Relaxed structures: P-6m2 InSe(0001) on P63/mmc MoTe2(0001)

7 cells of InSe(0001) on 9 of MoTe2(0001), with [5-4-10] along [11-20]; the film is strained by −0.1% and −0.1% in the plane and +0.2% along its normal. The learned potential PET-MAD placed the film on the substrate, for up to three pairs of terminations. DFT then relaxed up to 6 Å on each side of the interface, with the rest of the substrate held and the rest of the film rigid, and the same atoms of each slab alone.

The interface (56 In, 36 Mo, 56 Se and 72 Te atoms), relaxed in r2SCAN+rVV10:
220
Lattice="10.6375 0 0 -5.3187 9.2123 0 0 0 76.8" pbc="T T F"
Te 1.768 1.024 8.867
Te 5.314 1.024 8.867
Te 8.86 1.024 8.867
Te -0.005 4.094 8.867
Te 3.541 4.094 8.867
Te 7.087 4.094 8.867
Te -1.778 7.165 8.867
Te 1.768 7.165 8.867
Te 5.314 7.165 8.867
Mo -0.007 2.048 10.657
Mo 3.539 2.048 10.657
Mo 7.085 2.048 10.657
Mo -1.78 5.119 10.657
Mo 1.766 5.119 10.657
Mo 5.312 5.119 10.657
Mo -3.553 8.19 10.657
Mo -0.007 8.19 10.657
Mo 3.539 8.19 10.657
Te 1.767 1.024 12.451
Te 5.313 1.024 12.451
Te 8.859 1.024 12.451
Te -0.006 4.094 12.451
Te 3.54 4.094 12.451
Te 7.086 4.094 12.451
Te -1.779 7.165 12.451
Te 1.767 7.165 12.451
Te 5.313 7.165 12.451
Te 0 2.047 15.929
Te 3.546 2.047 15.929
Te 7.092 2.047 15.929
Te -1.773 5.118 15.929
Te 1.773 5.118 15.929
Te 5.319 5.118 15.929
Te -3.546 8.189 15.929
Te 0 8.189 15.929
Te 3.546 8.189 15.929
Mo 1.773 1.024 17.724
Mo 5.319 1.024 17.724
Mo 8.865 1.024 17.724
Mo 0 4.094 17.724
Mo 3.546 4.094 17.724
Mo 7.092 4.094 17.724
Mo -1.773 7.165 17.724
Mo 1.773 7.165 17.724
Mo 5.319 7.165 17.724
Te 0 2.047 19.52
Te 3.546 2.047 19.52
Te 7.092 2.047 19.52
Te -1.773 5.118 19.52
Te 1.773 5.118 19.52
Te 5.319 5.118 19.52
Te -3.546 8.189 19.52
Te 0 8.189 19.52
Te 3.546 8.189 19.52
Te 1.773 1.024 23.049
Te 5.319 1.024 23.049
Te 8.865 1.024 23.049
Te 0 4.094 23.049
Te 3.546 4.094 23.049
Te 7.092 4.094 23.049
Te -1.773 7.165 23.049
Te 1.773 7.165 23.049
Te 5.319 7.165 23.049
Mo 0 2.047 24.844
Mo 3.546 2.047 24.844
Mo 7.092 2.047 24.844
Mo -1.773 5.118 24.844
Mo 1.773 5.118 24.844
Mo 5.319 5.118 24.844
Mo -3.546 8.189 24.844
Mo 0 8.189 24.844
Mo 3.546 8.189 24.844
Te 1.773 1.024 26.639
Te 5.319 1.024 26.639
Te 8.865 1.024 26.639
Te 0 4.094 26.639
Te 3.546 4.094 26.639
Te 7.092 4.094 26.639
Te -1.773 7.165 26.639
Te 1.773 7.165 26.639
Te 5.319 7.165 26.639
Te 7.107 2.04 30.094
Te 0.008 2.051 30.104
Te 3.549 2.06 30.094
Te -1.76 5.115 30.104
Te 1.777 5.123 30.103
Te 5.337 5.124 30.101
Te -3.544 8.193 30.105
Te -0.004 8.181 30.097
Te 3.552 8.181 30.105
Mo 1.781 1.032 31.894
Mo 5.322 1.022 31.876
Mo 8.88 1.014 31.894
Mo 0.012 4.095 31.903
Mo 3.56 4.11 31.89
Mo 7.109 4.086 31.89
Mo -1.778 7.161 31.897
Mo 1.771 7.167 31.897
Mo 5.328 7.167 31.902
Te 0.009 2.047 33.694
Te 7.097 2.027 33.663
Te 3.563 2.065 33.662
Te -1.764 5.11 33.694
Te 1.786 5.125 33.694
Te 5.347 5.113 33.682
Te -3.542 8.202 33.693
Te -0.015 8.195 33.673
Te 3.544 8.18 33.693
Se 10.14 0.106 37.233
Se 0.254 4.052 37.218
Se 4.046 5.37 37.241
Se -2.782 6.685 37.231
Se 3.293 1.403 37.27
Se 7.093 2.756 37.268
Se 1.039 8.001 37.251
In 5.584 0.979 38.519
In -1.251 2.301 38.508
In 2.525 3.616 38.507
In 6.329 4.949 38.518
In -0.5 6.242 38.499
In 3.31 7.565 38.519
In -3.55 8.863 38.521
In 5.578 0.981 41.3
In -1.26 2.297 41.295
In 2.536 3.614 41.295
In 6.335 4.934 41.3
In -0.502 6.246 41.291
In 3.3 7.563 41.3
In -3.544 8.875 41.301
Se 10.136 0.104 42.564
Se 3.297 1.42 42.564
Se 7.096 2.736 42.564
Se 0.258 4.053 42.564
Se 4.057 5.369 42.564
Se -2.781 6.685 42.564
Se 1.018 8.001 42.564
Se 5.582 0.986 45.699
Se -1.257 2.302 45.699
Se 2.542 3.618 45.699
Se 6.341 4.934 45.699
Se -0.497 6.25 45.699
Se 3.302 7.566 45.699
Se -3.536 8.882 45.699
In 7.861 0.547 46.969
In 1.023 1.863 46.969
In 4.822 3.179 46.969
In -2.016 4.495 46.969
In 1.783 5.811 46.969
In 5.582 7.127 46.969
In -1.257 8.443 46.969
In 7.86 0.543 49.758
In 1.022 1.859 49.758
In 4.821 3.175 49.758
In -2.017 4.492 49.758
In 1.782 5.808 49.758
In 5.581 7.124 49.758
In -1.257 8.44 49.758
Se 5.581 0.982 51.029
Se -1.258 2.298 51.029
Se 2.541 3.614 51.029
Se 6.341 4.931 51.029
Se -0.498 6.247 51.029
Se 3.301 7.562 51.029
Se -3.537 8.879 51.029
Se 10.136 0.109 54.165
Se 3.298 1.425 54.165
Se 7.097 2.741 54.165
Se 0.259 4.058 54.165
Se 4.058 5.373 54.165
Se -2.781 6.69 54.165
Se 1.018 8.006 54.165
In 5.578 0.986 55.436
In -1.261 2.302 55.436
In 2.538 3.618 55.436
In 6.337 4.934 55.436
In -0.501 6.25 55.436
In 3.298 7.567 55.436
In -3.54 8.883 55.436
In 5.577 0.982 58.224
In -1.262 2.298 58.224
In 2.538 3.614 58.224
In 6.337 4.93 58.224
In -0.502 6.246 58.224
In 3.297 7.562 58.224
In -3.541 8.878 58.224
Se 10.136 0.104 59.495
Se 3.297 1.42 59.495
Se 7.096 2.736 59.495
Se 0.258 4.053 59.495
Se 4.057 5.369 59.495
Se -2.781 6.685 59.495
Se 1.018 8.001 59.495
Se 5.582 0.986 62.631
Se -1.257 2.302 62.631
Se 2.542 3.618 62.631
Se 6.341 4.934 62.631
Se -0.497 6.25 62.631
Se 3.302 7.566 62.631
Se -3.536 8.882 62.631
In 7.861 0.547 63.901
In 1.023 1.863 63.901
In 4.822 3.179 63.901
In -2.016 4.495 63.901
In 1.783 5.811 63.901
In 5.582 7.127 63.901
In -1.257 8.443 63.901
In 7.868 0.547 66.691
In 1.03 1.863 66.691
In 4.829 3.179 66.691
In -2.01 4.495 66.691
In 1.79 5.811 66.691
In 5.589 7.127 66.691
In -1.25 8.443 66.691
Se 5.588 0.986 67.966
Se -1.25 2.303 67.966
Se 2.549 3.618 67.966
Se 6.348 4.935 67.966
Se -0.49 6.251 67.966
Se 3.309 7.567 67.966
Se -3.529 8.883 67.966

The strained slab of P-6m2 InSe(0001) alone (56 In and 56 Se atoms), relaxed in r2SCAN+rVV10:
112
Lattice="10.6375 0 0 -5.3187 9.2123 0 0 0 44.8" pbc="T T F"
Se 10.14 0.105 7.03
Se 3.302 1.42 7.031
Se 7.102 2.736 7.029
Se 0.263 4.054 7.03
Se 4.062 5.369 7.031
Se -2.777 6.684 7.03
Se 1.023 8.002 7.03
In 5.582 0.983 8.305
In -1.257 2.299 8.305
In 2.542 3.614 8.305
In 6.341 4.929 8.305
In -0.498 6.248 8.305
In 3.302 7.563 8.305
In -3.537 8.878 8.305
In 5.575 0.981 11.1
In -1.264 2.298 11.1
In 2.535 3.614 11.101
In 6.335 4.93 11.1
In -0.504 6.246 11.099
In 3.295 7.562 11.1
In -3.543 8.878 11.1
Se 10.133 0.105 12.369
Se 3.294 1.421 12.369
Se 7.094 2.737 12.369
Se 0.255 4.053 12.369
Se 4.054 5.369 12.369
Se -2.784 6.685 12.369
Se 1.015 8.001 12.369
Se 5.579 0.987 15.505
Se -1.26 2.303 15.505
Se 2.539 3.619 15.505
Se 6.339 4.935 15.505
Se -0.5 6.251 15.505
Se 3.299 7.567 15.505
Se -3.539 8.883 15.505
In 7.858 0.547 16.775
In 1.02 1.864 16.775
In 4.819 3.18 16.775
In -2.019 4.496 16.775
In 1.78 5.812 16.775
In 5.579 7.128 16.775
In -1.259 8.444 16.775
In 7.858 0.544 19.563
In 1.019 1.86 19.563
In 4.818 3.176 19.563
In -2.02 4.492 19.563
In 1.779 5.808 19.563
In 5.578 7.124 19.563
In -1.26 8.44 19.563
Se 5.578 0.983 20.835
Se -1.26 2.299 20.835
Se 2.539 3.615 20.835
Se 6.338 4.931 20.835
Se -0.501 6.247 20.835
Se 3.299 7.563 20.835
Se -3.54 8.879 20.835
Se 10.133 0.11 23.97
Se 3.295 1.426 23.97
Se 7.094 2.742 23.97
Se 0.256 4.058 23.97
Se 4.055 5.374 23.97
Se -2.784 6.69 23.97
Se 1.016 8.006 23.97
In 5.575 0.987 25.241
In -1.264 2.303 25.241
In 2.536 3.619 25.241
In 6.335 4.935 25.241
In -0.504 6.251 25.241
In 3.295 7.567 25.241
In -3.543 8.883 25.241
In 5.574 0.982 28.029
In -1.264 2.298 28.029
In 2.535 3.614 28.029
In 6.334 4.93 28.029
In -0.505 6.247 28.029
In 3.295 7.562 28.029
In -3.544 8.879 28.029
Se 10.133 0.105 29.301
Se 3.294 1.421 29.301
Se 7.094 2.737 29.301
Se 0.255 4.053 29.301
Se 4.054 5.369 29.301
Se -2.784 6.685 29.301
Se 1.015 8.001 29.301
Se 5.579 0.987 32.436
Se -1.26 2.303 32.436
Se 2.539 3.619 32.436
Se 6.339 4.935 32.436
Se -0.5 6.251 32.436
Se 3.299 7.567 32.436
Se -3.539 8.883 32.436
In 7.858 0.547 33.706
In 1.02 1.864 33.706
In 4.819 3.18 33.706
In -2.019 4.496 33.706
In 1.78 5.812 33.706
In 5.579 7.128 33.706
In -1.259 8.444 33.706
In 7.865 0.547 36.496
In 1.027 1.863 36.496
In 4.826 3.179 36.496
In -2.012 4.496 36.496
In 1.787 5.812 36.496
In 5.586 7.128 36.496
In -1.253 8.444 36.496
Se 5.586 0.987 37.771
Se -1.253 2.303 37.771
Se 2.546 3.619 37.771
Se 6.345 4.935 37.771
Se -0.493 6.251 37.771
Se 3.306 7.567 37.771
Se -3.532 8.883 37.771
